Relaxed surfaces of GeFe5 (P4/mmm)

Miller indices refer to the conventional cell with roughly a = 2.9 Å, c = 8.8 Å. A slab's termination, or an adsorbate's site, needn't be the most stable one. Unless it was free, the lattice is the bulk crystal's, which may come from another functional.

A (001) slab (20 Fe and 4 Ge atoms, net moment 52.6 μB), relaxed in r2SCAN:
24
Lattice="4.2718 0 0 0 4.2718 0 0 0 30.1109" pbc="T T F"
Ge 0 0 7.155
Fe 2.136 0 8.359
Fe 0 2.136 8.359
Fe 0 0 9.725
Fe 2.136 2.136 9.656
Fe 2.136 0 11.04
Fe 0 2.136 11.04
Fe 0 0 12.417
Fe 2.136 2.136 12.41
Fe 2.136 0 13.703
Fe 0 2.136 13.703
Ge 0 0 15.059
Ge 2.136 2.136 15.052
Fe 2.136 0 16.407
Fe 0 2.136 16.407
Fe 0 0 17.701
Fe 2.136 2.136 17.694
Fe 2.136 0 19.071
Fe 0 2.136 19.071
Fe 2.136 2.136 20.386
Fe 0 0 20.455
Fe 2.136 0 21.752
Fe 0 2.136 21.752
Ge 2.136 2.136 22.956

A (001) slab (10 Fe and 2 Ge atoms, net moment 26.8 μB), relaxed in r2SCAN with the first 4 atoms held:
12
Lattice="3.0206 0 0 0 3.0206 0 0 0 28.7686" pbc="T T F"
Fe 0 0 12.418
Fe 1.51 1.51 13.713
Ge 0 0 15.055
Fe 1.51 1.51 16.398
Ge 0 0 7.048
Fe 1.51 1.51 8.385
Fe 0 0 9.698
Fe 1.51 1.51 11.06
Fe 0 0 17.699
Fe 1.51 1.51 19.073
Fe 0 0 20.453
Fe 1.51 1.51 21.684
